Relaxed structures: Pnma Bi2S3(100) on Cmce P(010)

2 cells of Bi2S3(100) on 6 of P(010), with [010] along [20-1]; the film is strained by +1.7% and −1.7% in the plane and +0.4% along its normal. The learned potential PET-MAD placed the film on the substrate, for up to three pairs of terminations. DFT then relaxed up to 6 Å on each side of the interface, with the rest of the substrate held and the rest of the film rigid, and the same atoms of each slab alone.

The interface (32 Bi, 120 P and 48 S atoms), relaxed in r2SCAN+rVV10:
200
Lattice="6.5743 4.4837 0 -6.5743 8.9673 0 0 0 61.44" pbc="T T F"
P -0.008 0.436 6.553
P 1.636 1.893 6.56
P -3.295 4.92 6.553
P -0.008 4.92 6.553
P 3.279 4.92 6.553
P -1.651 6.376 6.56
P 1.636 6.376 6.56
P 4.923 6.376 6.56
P -3.295 9.404 6.553
P -0.008 9.404 6.553
P -1.651 10.86 6.56
P 1.636 10.86 6.56
P -0.009 4.137 8.645
P 3.278 4.137 8.645
P -3.296 8.621 8.645
P -0.009 8.621 8.645
P 3.278 8.621 8.645
P -0.009 13.105 8.645
P -1.651 2.674 8.65
P 1.636 2.674 8.65
P -4.938 7.158 8.65
P -1.651 7.158 8.65
P 1.636 7.158 8.65
P -1.651 11.642 8.65
P 0 1.855 11.865
P -1.644 4.871 11.865
P 1.644 4.871 11.865
P 4.931 4.871 11.865
P -3.287 6.339 11.865
P 0 6.339 11.865
P 3.287 6.339 11.865
P -4.931 9.354 11.865
P -1.644 9.354 11.865
P 1.644 9.354 11.865
P -3.287 10.822 11.865
P 0 10.822 11.865
P 0 2.629 13.976
P 3.287 2.629 13.976
P -1.644 4.097 13.976
P 1.644 4.097 13.976
P 4.931 4.097 13.976
P -3.287 7.112 13.976
P 0 7.112 13.976
P 3.287 7.112 13.976
P -4.931 8.58 13.976
P -1.644 8.58 13.976
P 1.644 8.58 13.976
P 0 11.596 13.976
P 0 0.387 17.195
P 1.644 1.855 17.195
P -3.287 4.871 17.195
P 0 4.871 17.195
P 3.287 4.871 17.195
P -1.644 6.339 17.195
P 1.644 6.339 17.195
P 4.931 6.339 17.195
P -3.287 9.354 17.195
P 0 9.354 17.195
P -1.644 10.822 17.195
P 1.644 10.822 17.195
P -1.644 2.629 19.306
P 1.644 2.629 19.306
P 0 4.097 19.306
P 3.287 4.097 19.306
P -4.931 7.112 19.306
P -1.644 7.112 19.306
P 1.644 7.112 19.306
P -3.287 8.58 19.306
P 0 8.58 19.306
P 3.287 8.58 19.306
P -1.644 11.596 19.306
P 0 13.064 19.306
P 0 1.855 22.525
P -1.644 4.871 22.525
P 1.644 4.871 22.525
P 4.931 4.871 22.525
P -3.287 6.339 22.525
P 0 6.339 22.525
P 3.287 6.339 22.525
P -4.931 9.354 22.525
P -1.644 9.354 22.525
P 1.644 9.354 22.525
P -3.287 10.822 22.525
P 0 10.822 22.525
P 0 2.629 24.636
P 3.287 2.629 24.636
P -1.644 4.097 24.636
P 1.644 4.097 24.636
P 4.931 4.097 24.636
P -3.287 7.112 24.636
P 0 7.112 24.636
P 3.287 7.112 24.636
P -4.931 8.58 24.636
P -1.644 8.58 24.636
P 1.644 8.58 24.636
P 0 11.596 24.636
P 1.647 1.772 27.673
P -0.007 0.298 27.787
P 3.272 4.827 27.82
P 4.933 6.277 27.823
P -3.273 4.851 27.91
P -0.008 4.853 27.878
P -1.643 6.333 27.915
P 1.639 6.317 27.896
P -3.254 9.289 27.859
P 0.023 9.321 27.902
P -1.63 10.785 27.864
P 1.655 10.804 27.9
P 1.653 2.496 29.786
P -1.635 2.557 29.948
P 0.036 3.99 29.95
P 3.246 4.013 29.906
P 0.011 13.069 29.941
P -4.926 7.106 30.012
P -1.645 7.117 30.03
P 1.655 7.077 30.024
P 3.313 8.532 30.02
P -3.296 8.595 30.018
P 0.018 8.568 30.033
P -1.626 11.576 29.973
S 1.597 2.387 32.838
S 4.88 4.628 32.818
Bi 2.275 4.902 33.432
Bi -1.014 2.648 33.463
S -4.918 7.9 33.689
S -1.632 10.124 33.691
S -0.465 5.331 34.645
S 2.823 7.577 34.647
Bi -0.664 12.252 34.944
Bi -3.937 10.005 34.966
Bi -3.358 5.902 35.447
Bi -0.078 8.156 35.446
S -0.456 1.834 35.825
S 2.825 4.099 35.801
S 0.833 10.385 36.643
S -2.454 8.138 36.651
Bi 0.177 4.388 37.022
Bi 3.463 6.625 37.025
S -2.487 4.759 37.672
S 0.795 7.001 37.67
S -4.131 10.39 38.478
S -0.844 12.632 38.478
Bi -4.763 7.805 39.094
Bi -1.476 10.047 39.094
S -0.84 2.579 39.521
S 2.447 4.821 39.521
S -2.072 7.491 40.37
S 1.215 9.733 40.37
Bi 1.535 2.61 40.736
Bi 4.822 4.852 40.736
Bi -2.401 4.617 41.102
Bi 0.886 6.859 41.102
S -5.37 8.71 41.471
S -2.083 10.952 41.471
S -0.028 4.656 42.323
S 3.259 6.898 42.323
Bi -2.678 8.389 42.751
Bi 0.609 10.631 42.751
S -3.308 5.803 43.363
S -0.021 8.044 43.363
S 1.62 2.443 44.189
S 4.907 4.685 44.189
Bi -1.036 2.783 44.807
Bi 2.251 5.025 44.807
S -4.959 8.011 45.23
S -1.672 10.252 45.23
S -0.44 5.342 46.082
S 2.847 7.584 46.082
Bi -4.048 10.22 46.447
Bi -0.761 12.462 46.447
Bi -3.397 5.969 46.817
Bi -0.11 8.21 46.817
S -0.431 1.88 47.186
S 2.856 4.122 47.186
S -2.484 8.177 48.032
S 0.803 10.419 48.032
Bi 0.162 4.44 48.461
Bi 3.449 6.682 48.461
S -2.494 4.786 49.078
S 0.794 7.028 49.078
S -4.126 10.36 49.887
S -0.839 12.602 49.887
Bi -4.756 7.755 50.538
Bi -1.468 9.996 50.538
S -0.837 2.574 50.944
S 2.45 4.816 50.944
S -2.082 7.436 51.774
S 1.206 9.677 51.774
Bi 1.567 2.551 52.118
Bi 4.854 4.793 52.118
Bi -2.289 4.404 52.714
Bi 0.998 6.646 52.714
S -5.4 8.71 52.898
S -2.113 10.952 52.898
S 0.031 4.52 53.934
S 3.318 6.762 53.934
Bi -2.626 8.251 54.119
Bi 0.661 10.493 54.119
S -3.346 5.79 54.874
S -0.059 8.032 54.874

The strained slab of Pnma Bi2S3(100) alone (32 Bi and 48 S atoms), relaxed in r2SCAN+rVV10:
80
Lattice="6.5743 4.4837 0 -6.5743 8.9673 0 0 0 35.84" pbc="T T F"
S 1.61 2.394 6.832
S 4.897 4.636 6.832
Bi -0.959 2.619 7.588
Bi 2.328 4.861 7.588
S -4.884 7.859 7.777
S -1.596 10.101 7.777
S -0.45 5.327 8.8
S 2.837 7.569 8.8
Bi -3.922 9.993 8.995
Bi -0.635 12.235 8.995
Bi -3.349 5.9 9.593
Bi -0.062 8.143 9.594
S -0.427 1.815 9.937
S 2.859 4.057 9.937
S -2.462 8.161 10.764
S 0.825 10.403 10.764
Bi 0.185 4.377 11.162
Bi 3.472 6.619 11.161
S -2.476 4.747 11.818
S 0.811 6.989 11.818
S -4.12 10.378 12.622
S -0.833 12.62 12.622
Bi -4.752 7.793 13.237
Bi -1.465 10.035 13.237
S -0.829 2.567 13.665
S 2.458 4.809 13.665
S -2.061 7.479 14.514
S 1.226 9.721 14.514
Bi 1.546 2.598 14.879
Bi 4.833 4.84 14.879
Bi -2.39 4.605 15.246
Bi 0.897 6.847 15.246
S -5.36 8.698 15.614
S -2.072 10.94 15.614
S -0.017 4.644 16.466
S 3.27 6.886 16.466
Bi -2.667 8.377 16.894
Bi 0.62 10.619 16.894
S -3.298 5.791 17.507
S -0.01 8.032 17.507
S 1.631 2.431 18.332
S 4.918 4.673 18.332
Bi -1.026 2.771 18.95
Bi 2.262 5.013 18.95
S -4.948 7.998 19.373
S -1.661 10.24 19.373
S -0.429 5.33 20.226
S 2.858 7.572 20.226
Bi -4.037 10.208 20.59
Bi -0.75 12.45 20.59
Bi -3.386 5.957 20.96
Bi -0.099 8.198 20.96
S -0.42 1.868 21.329
S 2.867 4.11 21.329
S -2.473 8.165 22.175
S 0.814 10.407 22.175
Bi 0.172 4.428 22.604
Bi 3.459 6.67 22.604
S -2.483 4.774 23.222
S 0.804 7.016 23.222
S -4.116 10.348 24.03
S -0.828 12.59 24.03
Bi -4.745 7.742 24.682
Bi -1.458 9.984 24.682
S -0.826 2.562 25.088
S 2.461 4.803 25.088
S -2.071 7.423 25.918
S 1.216 9.665 25.918
Bi 1.578 2.539 26.261
Bi 4.865 4.781 26.261
Bi -2.278 4.392 26.857
Bi 1.009 6.633 26.857
S -5.389 8.698 27.041
S -2.102 10.94 27.041
S 0.042 4.508 28.078
S 3.329 6.75 28.078
Bi -2.615 8.239 28.262
Bi 0.672 10.481 28.262
S -3.336 5.778 29.017
S -0.049 8.02 29.017
